Relaxed structures: I4/mmm BaO2(001) on I-42d CuInS2(101)

7 cells of BaO2(001) on 3 of CuInS2(101), with [110] along [010]; the film is strained by +2.5% and −0.9% in the plane and +0.0% along its normal. The learned potential PET-MAD placed the film on the substrate, for up to three pairs of terminations. DFT then relaxed up to 6 Å on each side of the interface, with the rest of the substrate held and the rest of the film rigid, and the same atoms of each slab alone.

The interface (42 Ba, 30 Cu, 30 In, 84 O and 60 S atoms), relaxed in r2SCAN+rVV10:
246
Lattice="5.4971 0 0 -2.7485 18.5831 0 0 0 57.6" pbc="T T F"
S 1.353 5.666 6.575
S -1.396 11.86 6.575
S 1.353 18.055 6.575
S 4.359 3.288 7.776
S 1.611 9.483 7.776
S -1.138 15.677 7.776
In 3.139 1.217 7.86
In 0.39 7.411 7.86
In 3.139 13.605 7.86
In 2.766 5.019 8.44
In 0.017 11.214 8.44
In 2.766 17.408 8.44
S 1.266 0.827 9.357
S 4.014 7.021 9.357
S 1.266 13.215 9.357
Cu -0.103 2.672 9.715
Cu 2.646 8.867 9.715
Cu -0.103 15.061 9.715
S 1.237 4.461 10.359
S -1.512 10.655 10.359
S 1.237 16.85 10.359
Cu 2.767 0.115 10.962
Cu 0.018 6.309 10.962
Cu 2.767 12.504 10.962
S 4.109 1.922 11.471
S 1.36 8.117 11.471
S -1.388 14.311 11.471
In 2.748 3.852 12.219
In 0 10.046 12.219
In 2.748 16.24 12.219
S 4.282 5.705 12.835
S 1.534 11.899 12.835
S -1.215 18.094 12.835
In 0 1.364 13.451
In 2.749 7.559 13.451
In 0 13.753 13.451
S 1.374 3.289 14.21
S -1.374 9.483 14.21
S 1.374 15.677 14.21
Cu 0 5.071 14.682
Cu 2.748 11.266 14.682
Cu 0 17.46 14.682
S 3.963 0.73 15.298
S 1.215 6.925 15.298
S -1.534 13.119 15.298
Cu 2.748 2.584 15.914
Cu 0 8.778 15.914
Cu 2.748 14.973 15.914
S 4.123 4.367 16.387
S 1.374 10.561 16.387
S -1.374 16.755 16.387
In 0 0.096 17.145
In 2.748 6.291 17.145
In 0 12.485 17.145
S 1.534 1.95 17.761
S 4.282 8.144 17.761
S 1.534 14.339 17.761
In 0 3.803 18.377
In 2.748 9.998 18.377
In 0 16.192 18.377
S 1.374 5.728 19.136
S -1.374 11.922 19.136
S 1.374 18.116 19.136
Cu 2.748 1.316 19.609
Cu 0 7.51 19.609
Cu 2.749 13.705 19.609
S 3.963 3.17 20.224
S 1.215 9.364 20.224
S -1.534 15.558 20.224
Cu 2.748 5.023 20.84
Cu 0 11.217 20.84
Cu 2.748 17.412 20.84
S 1.374 0.611 21.313
S 4.123 6.806 21.313
S 1.374 13 21.313
In 0 2.536 22.072
In 2.749 8.73 22.072
In 0 14.924 22.072
S 1.534 4.389 22.688
S -1.215 10.584 22.688
S 1.534 16.778 22.688
In 2.748 0.048 23.303
In 0 6.243 23.303
In 2.748 12.437 23.303
S 4.123 1.972 24.062
S 1.374 8.167 24.062
S -1.374 14.361 24.062
Cu 2.748 3.755 24.535
Cu 0 9.95 24.535
Cu 2.749 16.144 24.535
S 3.963 5.609 25.151
S 1.215 11.803 25.151
S -1.534 17.997 25.151
Cu 0.024 1.286 25.748
Cu 2.76 7.481 25.771
Cu -0.006 13.648 25.762
S 1.376 3.072 26.237
S 1.374 15.426 26.22
S -1.35 9.248 26.256
In -0.014 4.978 27.012
In 2.719 11.115 27.017
In -0.004 17.329 26.983
S 4.234 0.66 27.546
S 1.48 6.866 27.59
S -1.265 13.018 27.578
In 2.682 2.492 28.277
In 2.653 14.819 28.283
In -0.077 8.693 28.352
S 4.074 4.457 29.04
S -1.504 16.862 28.95
Cu 0.3 0.395 29.062
Cu 3.055 6.492 29.084
S 1.373 10.624 29.065
Cu 0.326 12.633 29.069
Cu -0.015 15.579 29.77
Cu 0.002 3.155 29.998
S 4.068 8.048 30.245
S 1.551 1.711 30.284
S 1.432 14.125 30.28
Cu 2.778 9.765 30.635
O 2.439 10.759 32.254
O -0.061 2.515 32.544
O 2.702 5.116 32.539
O -0.126 13.135 32.59
O 2.735 15.83 32.596
O -0.019 18.411 32.583
O 0.007 7.829 32.677
Ba 2.679 2.48 33.306
Ba -0.052 5.17 33.309
Ba 2.721 7.697 33.344
Ba -0.042 10.471 33.287
Ba 2.682 13.226 33.294
Ba -0.027 15.794 33.34
Ba 2.717 18.45 33.303
O 2.729 10.394 33.693
O -0.165 2.561 34.034
O 2.687 5.13 34.03
O -0.111 13.096 34.075
O 2.751 15.844 34.083
O -0.015 18.412 34.07
O 0.097 7.804 34.156
O -0.07 10.48 35.947
O 2.664 13.1 35.949
O 2.657 2.512 35.952
O -0.061 5.161 35.951
O 2.757 7.855 35.953
O -0.03 15.774 35.955
O 2.712 18.455 35.951
Ba -0.064 2.51 36.691
Ba 2.694 5.155 36.691
Ba -0.041 7.814 36.714
Ba 2.686 10.483 36.707
Ba -0.065 13.139 36.691
Ba 2.701 15.796 36.697
Ba -0.049 18.44 36.689
O 2.695 2.512 37.43
O -0.054 5.167 37.43
O 2.695 7.822 37.43
O -0.054 10.476 37.43
O 2.695 13.131 37.43
O -0.054 15.786 37.43
O 2.695 18.44 37.43
O -0.052 2.513 39.345
O 2.696 5.167 39.345
O -0.052 7.822 39.345
O 2.696 10.477 39.345
O -0.052 13.131 39.345
O 2.696 15.786 39.345
O -0.052 18.441 39.345
Ba 2.696 2.513 40.091
Ba -0.052 5.168 40.091
Ba 2.696 7.823 40.091
Ba -0.052 10.478 40.091
Ba 2.696 13.132 40.091
Ba -0.052 15.787 40.091
Ba 2.696 18.442 40.091
O -0.054 2.512 40.836
O 2.695 5.167 40.836
O -0.054 7.822 40.836
O 2.695 10.476 40.836
O -0.054 13.131 40.836
O 2.695 15.786 40.836
O -0.054 18.44 40.836
O 2.696 2.513 42.751
O -0.052 5.167 42.751
O 2.696 7.822 42.751
O -0.052 10.477 42.751
O 2.696 13.131 42.751
O -0.052 15.786 42.751
O 2.696 18.441 42.751
Ba -0.052 2.513 43.497
Ba 2.696 5.168 43.497
Ba -0.052 7.823 43.497
Ba 2.696 10.478 43.497
Ba -0.052 13.132 43.497
Ba 2.696 15.787 43.497
Ba -0.052 18.442 43.497
O 2.695 2.512 44.242
O -0.054 5.167 44.242
O 2.695 7.822 44.242
O -0.054 10.476 44.242
O 2.695 13.131 44.242
O -0.054 15.786 44.242
O 2.695 18.44 44.242
O -0.052 2.513 46.157
O 2.696 5.167 46.157
O -0.052 7.822 46.157
O 2.696 10.477 46.157
O -0.052 13.131 46.157
O 2.696 15.786 46.157
O -0.052 18.441 46.157
Ba 2.688 2.509 46.893
Ba -0.06 5.164 46.893
Ba 2.688 7.819 46.893
Ba -0.06 10.474 46.893
Ba 2.688 13.128 46.893
Ba -0.06 15.783 46.893
Ba 2.688 18.438 46.893
O -0.061 2.513 47.636
O 2.688 5.168 47.636
O -0.061 7.822 47.636
O 2.688 10.477 47.636
O -0.061 13.132 47.636
O 2.688 15.787 47.636
O -0.061 18.441 47.636
O 2.691 2.506 49.526
O -0.058 5.161 49.526
O 2.691 7.816 49.526
O -0.058 10.471 49.526
O 2.69 13.125 49.526
O -0.058 15.78 49.526
O 2.691 18.435 49.526
Ba -0.059 2.503 50.263
Ba 2.689 5.158 50.263
Ba -0.059 7.812 50.263
Ba 2.689 10.467 50.263
Ba -0.059 13.122 50.263
Ba 2.689 15.776 50.263
Ba -0.059 18.431 50.263
O 2.688 2.503 51.02
O -0.06 5.158 51.02
O 2.688 7.813 51.02
O -0.06 10.467 51.02
O 2.688 13.122 51.02
O -0.061 15.777 51.02
O 2.688 18.431 51.02

The strained slab of I4/mmm BaO2(001) alone (42 Ba and 84 O atoms), relaxed in r2SCAN+rVV10:
126
Lattice="5.4971 0 0 -2.7485 18.5831 0 0 0 32" pbc="T T F"
O -0.059 2.505 6.761
O 2.69 5.16 6.761
O -0.058 7.814 6.761
O 2.691 10.469 6.761
O -0.058 13.124 6.761
O 2.69 15.779 6.761
O -0.059 18.433 6.761
Ba 2.692 2.505 7.532
Ba -0.057 5.16 7.532
Ba 2.691 7.814 7.532
Ba -0.057 10.469 7.532
Ba 2.691 13.124 7.532
Ba -0.057 15.779 7.532
Ba 2.692 18.433 7.532
O -0.059 2.506 8.251
O 2.69 5.16 8.251
O -0.058 7.815 8.251
O 2.691 10.47 8.251
O -0.058 13.125 8.251
O 2.69 15.779 8.251
O -0.059 18.434 8.251
O 2.689 2.509 10.159
O -0.059 5.163 10.158
O 2.69 7.818 10.159
O -0.059 10.473 10.159
O 2.69 13.127 10.159
O -0.059 15.782 10.159
O 2.689 18.437 10.159
Ba -0.057 2.508 10.896
Ba 2.692 5.163 10.896
Ba -0.056 7.818 10.896
Ba 2.692 10.472 10.896
Ba -0.056 13.127 10.896
Ba 2.692 15.782 10.896
Ba -0.057 18.436 10.896
O 2.693 2.509 11.637
O -0.055 5.164 11.637
O 2.693 7.819 11.637
O -0.055 10.473 11.637
O 2.693 13.128 11.637
O -0.055 15.783 11.637
O 2.694 18.437 11.637
O -0.054 2.509 13.551
O 2.695 5.164 13.551
O -0.054 7.819 13.551
O 2.695 10.474 13.551
O -0.054 13.128 13.551
O 2.695 15.783 13.551
O -0.054 18.438 13.551
Ba 2.695 2.51 14.297
Ba -0.054 5.165 14.297
Ba 2.695 7.82 14.297
Ba -0.054 10.475 14.297
Ba 2.695 13.129 14.297
Ba -0.054 15.784 14.297
Ba 2.695 18.439 14.297
O -0.055 2.509 15.043
O 2.693 5.164 15.043
O -0.055 7.819 15.043
O 2.693 10.473 15.043
O -0.055 13.128 15.043
O 2.694 15.783 15.043
O -0.055 18.437 15.043
O 2.695 2.509 16.957
O -0.054 5.164 16.957
O 2.695 7.819 16.957
O -0.054 10.474 16.957
O 2.695 13.128 16.957
O -0.054 15.783 16.957
O 2.695 18.438 16.957
Ba -0.054 2.51 17.703
Ba 2.695 5.165 17.703
Ba -0.054 7.82 17.703
Ba 2.695 10.475 17.703
Ba -0.054 13.129 17.703
Ba 2.695 15.784 17.703
Ba -0.054 18.439 17.703
O 2.693 2.509 18.449
O -0.055 5.164 18.449
O 2.693 7.819 18.449
O -0.055 10.473 18.449
O 2.693 13.128 18.449
O -0.055 15.783 18.449
O 2.694 18.437 18.449
O -0.054 2.509 20.364
O 2.695 5.164 20.364
O -0.054 7.819 20.364
O 2.695 10.474 20.364
O -0.054 13.128 20.364
O 2.695 15.783 20.364
O -0.054 18.438 20.364
Ba 2.687 2.506 21.099
Ba -0.062 5.161 21.099
Ba 2.687 7.816 21.099
Ba -0.061 10.471 21.099
Ba 2.687 13.125 21.099
Ba -0.062 15.78 21.099
Ba 2.687 18.435 21.099
O -0.062 2.51 21.843
O 2.687 5.165 21.843
O -0.062 7.819 21.843
O 2.687 10.474 21.843
O -0.062 13.129 21.843
O 2.687 15.784 21.843
O -0.062 18.438 21.843
O 2.689 2.503 23.732
O -0.059 5.158 23.732
O 2.689 7.813 23.732
O -0.059 10.468 23.732
O 2.689 13.122 23.732
O -0.059 15.777 23.732
O 2.689 18.432 23.732
Ba -0.061 2.5 24.469
Ba 2.688 5.155 24.469
Ba -0.061 7.809 24.469
Ba 2.688 10.464 24.469
Ba -0.061 13.119 24.469
Ba 2.688 15.773 24.469
Ba -0.061 18.428 24.469
O 2.687 2.5 25.227
O -0.062 5.155 25.227
O 2.687 7.81 25.227
O -0.062 10.464 25.227
O 2.687 13.119 25.227
O -0.062 15.774 25.227
O 2.687 18.428 25.227

The interface (42 Ba, 30 Cu, 30 In, 84 O and 60 S atoms), relaxed in r2SCAN+rVV10:
246
Lattice="5.4971 0 0 -2.7485 18.5831 0 0 0 57.6" pbc="T T F"
S 1.465 2.058 6.534
S 4.213 8.253 6.534
S 1.465 14.447 6.534
Cu -0.006 0.662 7.171
Cu 2.743 6.857 7.171
Cu -0.006 13.051 7.171
Cu 0.31 3.42 7.822
Cu 3.058 9.614 7.822
Cu 0.31 15.809 7.822
S 1.242 5.568 8.001
S -1.507 11.762 8.001
S 1.242 17.957 8.001
In 2.645 1.441 8.582
In -0.104 7.635 8.582
In 2.645 13.829 8.582
S 4.224 3.237 9.366
S 1.476 9.432 9.366
S -1.273 15.626 9.366
In 2.75 5.154 9.95
In 0.001 11.348 9.95
In 2.75 17.543 9.95
S 1.394 0.859 10.689
S 4.143 7.053 10.689
S 1.394 13.247 10.689
Cu 0.013 2.629 11.172
Cu 2.761 8.823 11.172
Cu 0.013 15.018 11.172
S 1.215 4.486 11.784
S -1.534 10.68 11.784
S 1.215 16.874 11.784
Cu 2.748 0.145 12.399
Cu 0 6.339 12.399
Cu 2.748 12.533 12.399
S 4.123 1.927 12.872
S 1.374 8.122 12.872
S -1.374 14.316 12.872
In 2.748 3.852 13.631
In 0 10.046 13.631
In 2.748 16.24 13.631
S 4.282 5.705 14.247
S 1.534 11.899 14.247
S -1.215 18.094 14.247
In 0 1.364 14.863
In 2.749 7.559 14.863
In 0 13.753 14.863
S 1.374 3.289 15.621
S -1.374 9.483 15.621
S 1.374 15.677 15.621
Cu 0 5.071 16.094
Cu 2.748 11.266 16.094
Cu 0 17.46 16.094
S 3.963 0.73 16.71
S 1.215 6.925 16.71
S -1.534 13.119 16.71
Cu 2.748 2.584 17.326
Cu 0 8.778 17.326
Cu 2.748 14.973 17.326
S 4.123 4.367 17.799
S 1.374 10.561 17.799
S -1.374 16.755 17.799
In 0 0.096 18.557
In 2.748 6.291 18.557
In 0 12.485 18.557
S 1.534 1.95 19.173
S 4.282 8.144 19.173
S 1.534 14.339 19.173
In 0 3.803 19.789
In 2.748 9.998 19.789
In 0 16.192 19.789
S 1.374 5.728 20.548
S -1.374 11.922 20.548
S 1.374 18.116 20.548
Cu 2.748 1.316 21.021
Cu 0 7.51 21.021
Cu 2.749 13.705 21.021
S 3.963 3.17 21.636
S 1.215 9.364 21.636
S -1.534 15.558 21.636
Cu 2.748 5.023 22.252
Cu 0 11.217 22.252
Cu 2.748 17.412 22.252
S 1.374 0.611 22.725
S 4.123 6.806 22.725
S 1.374 13 22.725
In 0 2.536 23.484
In 2.749 8.73 23.484
In 0 14.924 23.484
S 1.534 4.389 24.099
S -1.215 10.584 24.099
S 1.534 16.778 24.099
In 2.748 0.048 24.715
In 0 6.243 24.715
In 2.748 12.437 24.715
S 4.137 1.946 25.487
S 1.381 8.141 25.475
S -1.377 14.354 25.471
Cu 0.027 9.962 25.942
Cu 2.731 3.716 25.951
Cu 2.706 16.121 26.004
S 3.974 5.577 26.539
S 1.273 11.776 26.556
S -1.519 17.963 26.555
Cu -0.022 13.598 27.149
Cu 2.657 7.353 27.236
Cu -0.124 1.106 27.285
S 4.044 9.182 27.53
S 1.266 2.972 27.568
S 1.383 15.323 27.713
In 0.06 5.008 28.38
In 2.928 11.273 28.397
In -0.028 17.237 28.439
In 0.551 8.787 28.831
S -1.029 12.996 29.105
S 4.246 0.489 29.187
In 3.043 2.566 29.182
S 1.665 6.686 29.191
In 2.827 14.719 29.708
S 1.342 10.613 30.118
S -1.66 16.857 30.187
S 4.162 4.382 30.251
O 2.173 13.707 31.52
O 0.007 0.682 32.418
O 2.692 3.232 32.367
O 0.082 5.998 32.403
O 2.816 8.565 32.388
O -0.092 11.25 32.454
O 0.11 16.539 32.5
O 2.828 14.01 32.823
Ba 2.778 5.923 33.045
Ba 2.734 11.156 33.014
Ba 0.047 13.907 33.05
Ba 2.781 0.611 33.116
Ba -0.014 3.318 33.116
Ba 0.041 8.589 33.167
Ba 2.813 16.729 33.177
O 0.032 0.701 33.905
O 2.654 3.214 33.852
O 0.053 5.967 33.888
O 2.817 8.572 33.875
O -0.113 11.292 33.934
O 0.218 16.514 33.978
O 2.768 0.601 35.769
O -0.021 3.275 35.77
O 2.79 5.917 35.764
O 0.05 8.588 35.772
O 2.714 11.307 35.762
O 0.001 13.888 35.763
O 2.849 16.466 35.773
Ba 0.024 0.638 36.515
Ba 2.757 3.275 36.492
Ba 0.027 5.921 36.501
Ba 2.777 8.566 36.497
Ba 0.006 11.22 36.5
Ba 0.042 16.557 36.523
Ba 2.767 13.879 36.619
O 2.771 0.616 37.248
O 0.022 3.271 37.248
O 2.771 5.926 37.248
O 0.022 8.581 37.248
O 2.771 11.235 37.248
O 0.022 13.89 37.248
O 2.771 16.545 37.248
O 0.024 0.617 39.163
O 2.772 3.272 39.163
O 0.024 5.926 39.163
O 2.772 8.581 39.163
O 0.024 11.236 39.163
O 2.772 13.89 39.163
O 0.024 16.545 39.163
Ba 2.772 0.618 39.908
Ba 0.024 3.272 39.908
Ba 2.772 5.927 39.908
Ba 0.024 8.582 39.908
Ba 2.772 11.237 39.908
Ba 0.024 13.891 39.908
Ba 2.772 16.546 39.908
O 0.022 0.616 40.654
O 2.771 3.271 40.654
O 0.022 5.926 40.654
O 2.771 8.581 40.654
O 0.022 11.235 40.654
O 2.771 13.89 40.654
O 0.022 16.545 40.654
O 2.772 0.617 42.569
O 0.024 3.272 42.569
O 2.772 5.926 42.569
O 0.024 8.581 42.569
O 2.772 11.236 42.569
O 0.024 13.89 42.569
O 2.772 16.545 42.569
Ba 0.024 0.618 43.314
Ba 2.772 3.272 43.314
Ba 0.024 5.927 43.314
Ba 2.772 8.582 43.314
Ba 0.024 11.237 43.314
Ba 2.772 13.891 43.314
Ba 0.024 16.546 43.314
O 2.771 0.616 44.06
O 0.022 3.271 44.06
O 2.771 5.926 44.06
O 0.022 8.581 44.06
O 2.771 11.235 44.06
O 0.022 13.89 44.06
O 2.771 16.545 44.06
O 0.024 0.617 45.975
O 2.772 3.272 45.975
O 0.024 5.926 45.975
O 2.772 8.581 45.975
O 0.024 11.236 45.975
O 2.772 13.89 45.975
O 0.024 16.545 45.975
Ba 2.764 0.614 46.71
Ba 0.016 3.269 46.71
Ba 2.764 5.923 46.71
Ba 0.016 8.578 46.71
Ba 2.764 11.233 46.71
Ba 0.016 13.887 46.71
Ba 2.764 16.542 46.71
O 0.015 0.617 47.454
O 2.764 3.272 47.454
O 0.015 5.927 47.454
O 2.764 8.582 47.454
O 0.015 11.236 47.454
O 2.764 13.891 47.454
O 0.015 16.546 47.454
O 2.766 0.611 49.343
O 0.018 3.266 49.343
O 2.766 5.92 49.343
O 0.018 8.575 49.343
O 2.766 11.23 49.343
O 0.018 13.884 49.343
O 2.766 16.539 49.343
Ba 0.017 0.607 50.08
Ba 2.765 3.262 50.08
Ba 0.017 5.917 50.08
Ba 2.765 8.571 50.08
Ba 0.017 11.226 50.08
Ba 2.765 13.881 50.08
Ba 0.017 16.536 50.08
O 2.764 0.608 50.838
O 0.015 3.262 50.838
O 2.764 5.917 50.838
O 0.015 8.572 50.838
O 2.764 11.226 50.838
O 0.015 13.881 50.838
O 2.764 16.536 50.838
